Relaxed crystal structures

Sr2SnGeO6 (I4/m), relaxed in HSE06:
{"group": "I4/m", "cell": {"a": 5.515, "c": 7.915}, "sites": [["Sr", "4d", 0, 0.5, 0.25], ["Ge", "2a", 0, 0, 0], ["Sn", "2b", 0, 0, 0.5], ["O", "4e", 0, 0, 0.2412], ["O", "8h", 0.2751, 0.2059, 0]]}

MgIn2SnO6 (Ibca), relaxed in HSE06:
{"group": "Ibca", "cell": {"a": 9.95, "b": 9.938, "c": 9.937}, "sites": [["Sn", "8b", 0.25, 0.25, 0.25], ["Mg", "8c", 0.4652, 0, 0.25], ["In", "8d", 0.25, 0.4655, 0], ["In", "8e", 0, 0.25, 0.4628], ["O", "16f", 0.3863, 0.1592, 0.381], ["O", "16f", 0.3827, 0.3871, 0.1629], ["O", "16f", 0.159, 0.3821, 0.3833]]}

ZnInGaSnO6 (R3), relaxed in HSE06:
{"group": "R3", "cell": {"a": 5.251, "c": 13.982}, "sites": [["Sn", "3a", 0, 0, 0.0035], ["Zn", "3a", 0, 0, 0.2869], ["Ga", "3a", 0, 0, 0.5057], ["In", "3a", 0, 0, 0.7902], ["O", "9b", 0.0535, 0.3613, 0.0731], ["O", "9b", 0.6515, 0.9591, 0.5713]]}

Cd2SnGeO6 (R3), relaxed in HSE06:
{"group": "R3", "cell": {"a": 5.294, "c": 14.987}, "sites": [["Cd", "3a", 0, 0, 0.367], ["Cd", "3a", 0, 0, 0.6331], ["Sn", "3a", 0, 0, 0.1568], ["Ge", "3a", 0, 0, 0.843], ["O", "9b", 0.3388, 0.0547, 0.241], ["O", "9b", 0.7018, 0.9757, 0.7615]]}

MgIn2SnO6 (R3), relaxed in HSE06:
{"group": "R3", "cell": {"a": 5.376, "c": 14.305}, "sites": [["In", "3a", 0, 0, 0.002], ["Mg", "3a", 0, 0, 0.2893], ["Sn", "3a", 0, 0, 0.4991], ["In", "3a", 0, 0, 0.7891], ["O", "9b", 0.0459, 0.3772, 0.0643], ["O", "9b", 0.6472, 0.9715, 0.5624]]}

CdIn2SnO6 (R3), relaxed in HSE06:
{"group": "R3", "cell": {"a": 5.491, "c": 14.559}, "sites": [["In", "3a", 0, 0, 0.002], ["Cd", "3a", 0, 0, 0.2742], ["Sn", "3a", 0, 0, 0.4941], ["In", "3a", 0, 0, 0.7892], ["O", "9b", 0.0407, 0.363, 0.0692], ["O", "9b", 0.6486, 0.9401, 0.562]]}

CdInGaSnO6 (R3), relaxed in HSE06:
{"group": "R3", "cell": {"a": 5.39, "c": 13.921}, "sites": [["Ga", "3a", 0, 0, 0.002], ["Cd", "3a", 0, 0, 0.2713], ["Sn", "3a", 0, 0, 0.4976], ["In", "3a", 0, 0, 0.7858], ["O", "9b", 0.0441, 0.3392, 0.0708], ["O", "9b", 0.6413, 0.9258, 0.5695]]}

MgIn2SnO6 (R3), relaxed in HSEsol:
{"group": "R3", "cell": {"a": 5.34, "c": 14.182}, "sites": [["In", "3a", 0, 0, 0.002], ["Mg", "3a", 0, 0, 0.2892], ["Sn", "3a", 0, 0, 0.4992], ["In", "3a", 0, 0, 0.7889], ["O", "9b", 0.0462, 0.3775, 0.0641], ["O", "9b", 0.6465, 0.971, 0.5624]]}
